Relaxed point defects in Rb2W3SeO12 (P63)

Each is one defect in a periodic cell, named by the atoms that it adds and removes. Nearby atoms may have rearranged, and its site needn't be the most stable one. Unless it was free, the lattice is the bulk crystal's, which may come from another functional.

N in place of one O atom (NO71Rb12Se6W18, charge -1), loosely relaxed in r2SCAN:
108
Lattice="0 0 12.2559 10.8727 6.2774 0 0 12.5547 0" pbc="T T T"
Rb 0.018 4.145 0.102
Rb 7.263 4.226 0.102
Rb 3.609 10.481 0.104
O 2.197 1.293 0.871
O 3.694 3.752 0.9
O 8.561 7.438 0.854
O 1.43 7.497 0.888
O 5.759 7.595 0.906
O 0.064 10.006 0.882
O 7.292 10.038 0.889
O 5.055 13.785 0.909
O 9.417 13.845 0.884
O 2.284 5.462 2.443
N 10.8 7.891 2.376
O 1.357 11.802 2.428
O 8.646 11.782 2.45
O 9.524 18.005 2.416
W 1.692 1.219 2.542
O 4.985 5.523 2.465
W 9.024 7.243 2.519
O 3.593 7.835 2.486
O 5.917 11.754 2.458
O 7.245 14.117 2.462
W 3.76 4.135 2.589
W 1.745 7.23 2.572
W 5.45 7.453 2.605
W 0.138 10.424 2.563
W 7.373 10.434 2.575
W 5.313 13.508 2.601
W 9.036 13.731 2.571
O 2.329 2.902 3.148
O 1.358 9.119 3.132
O 8.542 9.103 3.142
O 5.895 9.199 3.129
O 10.861 13.113 3.127
O 5.013 15.406 3.143
O 9.558 15.443 3.122
O 7.187 6.845 3.159
O 3.62 13.103 3.159
Rb -0.001 4.192 4.602
Rb 7.274 4.212 4.612
Rb 3.61 10.462 4.615
O 1.329 0.781 4.656
O 3.646 4.721 4.685
O 2.238 7.017 4.693
O 9.485 6.994 4.665
O 4.942 7.089 4.701
O 0.02 10.979 4.664
O 7.278 11.001 4.679
O 5.92 13.333 4.687
O 8.623 13.335 4.679
Se 3.61 6.277 5.419
Se 7.273 12.558 5.408
Se 10.86 18.821 5.387
Rb 7.265 8.348 6.054
Rb 0.008 8.374 6.079
Rb 3.602 14.625 6.052
O 5.079 11.241 7.049
O 1.458 4.949 7.057
O 5.855 5.061 7.055
O 3.553 8.813 7.055
O 10.81 8.812 7.054
O 2.225 11.33 7.055
O 9.473 11.327 7.056
O 7.201 15.091 7.054
O 8.705 17.508 7.058
O 1.338 0.812 8.591
O 3.663 4.704 8.593
O 2.242 7.027 8.595
O 9.492 7.028 8.593
O 4.962 7.092 8.591
O 0.037 10.979 8.59
O 7.282 10.981 8.59
O 5.87 13.31 8.59
O 8.589 13.364 8.593
W 1.857 5.073 8.735
W 5.546 5.344 8.733
W 3.467 8.405 8.733
W 10.718 8.403 8.732
W 5.479 11.357 8.728
W 1.92 11.619 8.733
W 9.169 11.616 8.735
W 7.097 14.684 8.733
W 9.106 17.63 8.736
O 1.319 3.375 9.288
O 5.897 3.445 9.288
O 0.038 5.722 9.286
O 7.286 5.725 9.29
O 2.271 9.721 9.294
O 4.939 9.659 9.28
O 9.519 9.719 9.293
O 3.661 12.005 9.284
O 8.569 15.932 9.29
O 2.293 5.474 10.817
O 4.988 5.524 10.817
O 3.599 7.832 10.816
O 10.846 7.828 10.816
Rb 0.005 8.35 10.77
Rb 7.22 8.375 10.765
O 1.362 11.793 10.813
O 5.91 11.759 10.813
O 8.605 11.793 10.815
O 7.228 14.11 10.814
Rb 3.637 14.64 10.786
O 9.545 18.025 10.813
Se 3.626 6.277 11.556
Se 0.005 12.551 11.555
Se 7.247 12.555 11.553

N in place of one O atom (NO71Rb12Se6W18, charge +1), loosely relaxed in r2SCAN:
108
Lattice="0 0 12.2559 10.8727 6.2774 0 0 12.5547 0" pbc="T T T"
Rb 7.167 16.654 0.019
O 5.764 7.676 0.816
O 1.842 1.407 0.872
O 3.641 3.74 0.855
O 1.398 7.513 0.91
O 0.113 10.056 0.874
O 4.949 13.721 0.893
O 9.435 13.806 0.899
O 7.438 9.966 1
O 9.309 7.809 1.15
O 4.998 5.539 2.343
O 2.287 5.477 2.436
O 3.593 7.859 2.409
O 5.933 11.74 2.444
O 7.213 14.091 2.381
W 3.763 4.167 2.529
W 5.404 7.475 2.5
O 8.647 11.781 2.527
O 9.559 18.024 2.487
W 1.887 1.155 2.574
W 1.723 7.247 2.587
W 0.104 10.425 2.553
O 1.386 11.792 2.561
W 5.383 13.51 2.558
W 9.053 13.701 2.581
W 7.397 10.41 2.672
W 9.043 7.273 2.768
O 7.234 6.828 2.932
O 2.353 2.882 3.122
O 5.907 9.168 3.12
O 4.993 15.398 3.056
O 9.543 15.441 3.083
O 1.322 9.115 3.157
O 3.593 13.084 3.176
O 10.846 13.11 3.158
N 0.099 1.385 3.34
O 8.541 9.103 3.388
O 0.69 1.098 4.587
Rb 0.058 4.242 4.638
Rb 7.226 4.205 4.599
O 3.705 4.727 4.616
O 2.32 7.046 4.65
O 5.022 7.06 4.602
Rb 3.622 10.43 4.616
O 7.216 11.052 4.716
O 5.863 13.368 4.654
O 8.543 13.414 4.662
O 10.802 17.217 4.791
O 9.094 6.747 4.874
Se 3.69 6.281 5.358
Se 7.215 12.619 5.416
Se 10.465 6.079 5.609
Rb 0.03 8.2 6.191
Rb 3.968 2.363 6.321
Rb 7.017 8.539 6.28
O 1.484 4.968 7.004
O 5.825 5.002 7.02
O 3.609 8.797 7.009
O 10.779 8.803 7
O 5.099 11.215 7.023
O 2.203 11.355 7.004
O 9.483 11.368 7.006
O 7.152 15.085 7.033
O 8.836 17.492 7.003
O 2.251 7.029 8.541
O 4.978 7.074 8.547
O 7.299 10.975 8.548
O 1.346 0.818 8.553
O 3.668 4.683 8.562
O 9.502 7.012 8.55
O 0.056 10.974 8.616
O 5.865 13.299 8.571
O 8.593 13.373 8.566
W 1.865 5.071 8.689
W 5.553 5.332 8.701
W 3.478 8.399 8.689
W 10.718 8.403 8.679
W 5.494 11.335 8.703
W 1.939 11.631 8.691
W 9.181 11.621 8.69
W 7.092 14.665 8.714
W 9.129 17.613 8.739
O 1.317 3.374 9.227
O 0.048 5.725 9.239
O 7.303 5.714 9.22
O 2.292 9.723 9.237
O 9.526 9.725 9.242
O 3.675 11.996 9.249
O 5.903 3.432 9.281
O 4.967 9.637 9.252
O 8.572 15.925 9.256
Rb 3.575 2.076 10.74
Rb 0.027 8.332 10.741
O 2.29 5.477 10.766
O 4.99 5.507 10.776
O 3.604 7.82 10.761
O 10.831 7.825 10.762
Rb 7.364 8.385 10.793
O 5.934 11.719 10.788
O 1.38 11.819 10.787
O 8.621 11.79 10.778
O 7.218 14.093 10.799
O 9.526 18.033 10.781
Se 0.009 0.006 11.511
Se 3.627 6.269 11.502
Se 7.261 12.531 11.521
Rb 3.668 10.374 12.238
Rb 10.856 10.445 12.24

N in place of one O atom (NO71Rb12Se6W18, charge +3), loosely relaxed in r2SCAN:
108
Lattice="0 0 12.2559 10.8727 6.2774 0 0 12.5547 0" pbc="T T T"
Rb 7.011 16.57 0.06
O 2.019 1.19 0.724
O 3.596 3.753 0.782
O 5.687 7.761 0.789
O 5.018 13.75 0.826
O 1.354 7.61 0.94
O 9.476 13.817 0.926
O 0.058 10.153 1.032
O 7.529 9.905 1.055
O 9.413 7.785 1.334
O 4.922 5.578 2.257
O 7.251 14.154 2.342
O 2.237 5.504 2.368
O 3.54 7.956 2.41
O 6.011 11.757 2.371
W 2.043 13.642 2.441
W 3.741 4.179 2.452
W 5.328 7.534 2.466
O 8.677 11.782 2.546
W 5.498 13.521 2.474
W 1.717 7.255 2.588
W 9.088 13.676 2.599
O 9.488 5.488 2.672
W 0.05 10.402 2.731
W 7.44 10.38 2.711
O 1.287 11.909 2.741
O 7.148 6.835 2.857
W 8.923 7.218 2.896
O 2.232 2.846 2.968
O 4.934 2.849 2.974
O 5.918 9.183 3.121
O 3.659 13.048 3.086
O 9.513 15.443 3.134
O 1.309 9.16 3.242
O 10.85 13.159 3.207
N 0.232 1.301 3.509
O 8.581 9.091 3.496
O 3.638 4.696 4.53
O 4.987 7.02 4.533
Rb 7.14 4.132 4.579
O 2.302 7.024 4.631
Rb 3.655 10.457 4.646
O 5.846 13.4 4.585
O 0.641 1.307 4.662
Rb 0.055 4.385 4.674
O 7.173 11.076 4.7
O 8.511 13.421 4.651
O 10.628 17.173 4.907
O 8.961 6.754 4.968
Se 3.67 6.239 5.314
Se 7.172 12.646 5.398
Se 10.094 5.862 5.919
Rb 3.911 2.349 6.338
Rb 6.91 8.557 6.327
Rb 10.866 14.439 6.299
O 8.903 17.557 6.911
O 1.515 4.954 7
O 5.803 4.993 6.963
O 3.645 8.807 6.976
O 10.841 8.824 6.987
O 5.115 11.245 7.013
O 2.217 11.392 6.983
O 9.497 11.378 6.984
O 7.16 15.074 6.98
O 2.273 7.033 8.5
O 4.988 7.073 8.496
O 7.317 10.986 8.534
O 8.609 13.384 8.531
O 1.38 0.832 8.597
O 3.687 4.681 8.561
W 5.542 5.331 8.642
O 9.545 7.022 8.55
O 0.058 11.013 8.622
O 5.863 13.315 8.554
W 1.876 5.091 8.687
W 3.491 8.409 8.654
W 10.769 8.437 8.658
W 5.512 11.337 8.694
W 1.971 11.639 8.668
W 9.195 11.629 8.667
W 7.097 14.657 8.661
W 9.161 17.671 8.91
O 7.328 5.729 9.127
O 8.608 15.958 9.147
O 1.334 3.386 9.246
O 5.953 3.451 9.246
O 0.067 5.738 9.215
O 4.984 9.641 9.226
O 2.295 9.731 9.193
O 9.555 9.731 9.219
O 3.69 11.992 9.255
O 2.317 5.509 10.74
O 5.028 5.533 10.737
O 3.631 7.837 10.713
Rb 3.652 14.654 10.653
O 10.816 7.809 10.796
Rb 0.046 8.355 10.76
Rb 7.353 8.415 10.774
O 5.971 11.747 10.762
O 1.343 11.769 10.799
O 8.657 11.804 10.753
O 7.274 14.116 10.754
O 9.494 18.019 10.771
Se 3.664 6.293 11.464
Se 0.062 12.581 11.546
Se 7.303 12.558 11.487
Rb 0.024 4.211 12.213
Rb 3.742 10.375 12.171

N in place of one O atom (NO71Rb12Se6W18, atomic moments summing to 0.7 μB), loosely relaxed in r2SCAN:
108
Lattice="0 0 12.2559 10.8727 6.2774 0 0 12.5547 0" pbc="T T T"
Rb 0.003 4.21 0.022
Rb 3.64 10.437 0.024
Rb 7.234 16.723 0.021
O 2.015 1.383 0.928
O 3.669 3.731 0.913
O 1.399 7.482 0.9
O 8.755 7.531 0.921
O 5.812 7.582 0.9
O 0.07 10.038 0.898
O 7.324 10.011 0.908
O 4.982 13.756 0.91
O 9.428 13.854 0.897
O 4.997 5.522 2.443
O 3.585 7.835 2.427
O 5.922 11.741 2.443
O 7.226 14.103 2.424
O 2.284 5.449 2.451
O 1.393 11.789 2.48
O 8.644 11.782 2.452
O 9.518 17.997 2.473
W 1.808 1.191 2.644
W 3.78 4.14 2.591
W 1.713 7.205 2.58
W 8.94 7.201 2.614
W 5.398 7.47 2.579
N 10.83 7.856 2.568
W 0.15 10.421 2.581
W 7.389 10.425 2.588
W 5.343 13.498 2.586
W 9.035 13.73 2.578
O 1.348 9.098 3.141
O 5.898 9.183 3.12
O 10.843 13.089 3.137
O 5.02 15.39 3.125
O 9.565 15.435 3.133
O 2.375 2.888 3.211
O 7.176 6.809 3.163
O 8.534 9.087 3.191
O 3.627 13.075 3.186
Rb 0.001 4.183 4.628
Rb 3.628 10.436 4.628
Rb 7.25 16.718 4.629
O 1.293 0.835 4.695
O 3.671 4.731 4.677
O 2.261 7.031 4.668
O 9.51 7.045 4.689
O 4.948 7.102 4.671
O 0.021 11.005 4.69
O 7.267 11.004 4.676
O 5.906 13.328 4.675
O 8.593 13.352 4.666
Se 3.627 6.287 5.406
Se 7.258 12.56 5.407
Se 10.855 18.82 5.435
Rb 0.006 8.341 6.135
Rb 7.212 8.39 6.144
Rb 3.664 14.667 6.147
O 1.46 4.966 7.034
O 5.844 5.058 7.036
O 3.566 8.806 7.037
O 10.808 8.806 7.036
O 5.088 11.233 7.033
O 2.216 11.345 7.031
O 9.472 11.343 7.036
O 7.183 15.085 7.038
O 8.713 17.521 7.033
O 1.339 0.817 8.58
O 3.659 4.704 8.576
O 2.242 7.033 8.583
O 9.489 7.032 8.583
O 4.963 7.091 8.58
O 0.036 10.985 8.581
O 7.285 10.982 8.577
O 5.866 13.307 8.58
O 8.587 13.371 8.582
W 1.855 5.08 8.714
W 5.544 5.343 8.716
W 3.47 8.407 8.718
W 10.716 8.407 8.717
W 5.48 11.356 8.714
W 1.92 11.624 8.714
W 9.169 11.622 8.716
W 7.092 14.683 8.718
W 9.104 17.635 8.716
O 1.315 3.382 9.267
O 5.894 3.445 9.276
O 0.036 5.728 9.27
O 7.285 5.725 9.269
O 2.273 9.726 9.272
O 4.942 9.658 9.271
O 9.52 9.726 9.275
O 3.661 12.005 9.266
O 8.564 15.936 9.267
Rb 3.599 2.096 10.764
O 2.291 5.476 10.8
O 4.983 5.515 10.802
O 3.602 7.83 10.803
O 10.846 7.831 10.799
Rb 0.004 8.37 10.754
Rb 7.266 8.371 10.763
O 1.364 11.802 10.804
O 5.913 11.75 10.801
O 8.606 11.797 10.802
O 7.22 14.108 10.804
O 9.535 18.03 10.802
Se 3.625 6.274 11.537
Se 10.872 6.276 11.536
Se 7.246 12.551 11.537

N in place of one O atom (NO71Rb12Se6W18, charge +2, atomic moments summing to 0.8 μB), loosely relaxed in r2SCAN:
108
Lattice="0 0 12.2559 10.8727 6.2774 0 0 12.5547 0" pbc="T T T"
Rb 6.972 16.548 0.116
O 1.943 1.215 0.829
O 3.66 3.751 0.789
O 5.711 7.736 0.819
O 1.367 7.584 0.92
O 4.957 13.721 0.881
O 9.433 13.819 0.892
O 7.434 9.949 1.019
O 0.102 10.13 0.98
O 9.244 7.758 1.196
O 4.949 5.572 2.29
O 2.26 5.496 2.365
O 3.546 7.917 2.421
O 5.936 11.74 2.433
O 7.207 14.115 2.361
W 3.747 4.183 2.465
W 5.347 7.512 2.499
O 8.637 11.784 2.517
W 5.411 13.513 2.542
W 1.704 7.253 2.58
W 1.949 13.672 2.554
W 9.054 13.698 2.574
O 9.534 18.047 2.596
W 0.085 10.425 2.673
W 7.397 10.406 2.686
O 1.368 11.809 2.717
W 8.948 7.242 2.819
O 7.158 6.819 2.93
O 2.287 2.888 2.984
O 4.953 15.412 3.01
O 5.9 9.173 3.144
O 10.826 13.116 3.15
O 9.51 15.44 3.09
O 1.288 9.112 3.232
O 3.622 13.096 3.206
N 0.108 1.384 3.341
O 8.545 9.095 3.415
O 0.703 1.215 4.503
Rb 7.176 4.148 4.576
Rb 0.051 4.298 4.649
O 3.657 4.695 4.558
O 2.275 6.997 4.636
O 4.969 7.036 4.574
Rb 3.624 10.452 4.62
O 5.869 13.398 4.638
O 8.539 13.414 4.648
O 7.203 11.067 4.71
O 9.002 6.762 4.932
O 10.627 17.159 4.887
Se 3.651 6.236 5.33
Se 7.21 12.635 5.407
Se 10.176 5.916 5.842
Rb 0.005 8.156 6.238
Rb 3.849 2.293 6.272
Rb 6.916 8.543 6.28
O 8.945 17.604 6.917
O 1.509 4.959 7.015
O 5.827 5.005 6.971
O 3.637 8.817 6.99
O 10.86 8.834 7.002
O 5.118 11.234 7.017
O 2.233 11.389 6.997
O 9.519 11.385 7.001
O 7.173 15.087 6.989
O 2.279 7.04 8.517
O 4.996 7.081 8.502
O 7.326 10.991 8.535
O 5.874 13.317 8.546
O 8.614 13.389 8.542
O 1.396 0.841 8.594
O 3.697 4.693 8.559
W 5.556 5.336 8.649
O 9.555 7.042 8.552
O 0.077 11.011 8.618
W 1.885 5.098 8.698
W 3.501 8.414 8.668
W 10.776 8.442 8.672
W 5.522 11.341 8.696
W 1.977 11.645 8.681
W 9.204 11.637 8.681
W 7.102 14.665 8.668
W 9.17 17.672 8.85
O 7.338 5.734 9.131
O 8.614 15.965 9.143
O 0.075 5.748 9.234
O 4.997 9.644 9.233
O 2.312 9.738 9.215
O 9.564 9.743 9.234
O 1.347 3.396 9.262
O 5.953 3.455 9.253
O 3.704 11.998 9.258
O 5.042 5.543 10.745
O 3.643 7.844 10.731
Rb 3.617 14.626 10.698
O 9.519 18.037 10.743
O 2.334 5.508 10.755
O 10.844 7.825 10.795
Rb 0.042 8.373 10.764
Rb 7.37 8.39 10.799
O 1.363 11.792 10.801
O 5.968 11.756 10.764
O 8.652 11.811 10.765
O 7.264 14.123 10.761
Se 3.679 6.298 11.479
Se 0.053 12.582 11.536
Se 7.297 12.566 11.497
Rb 0.018 4.227 12.245
Rb 3.751 10.385 12.234
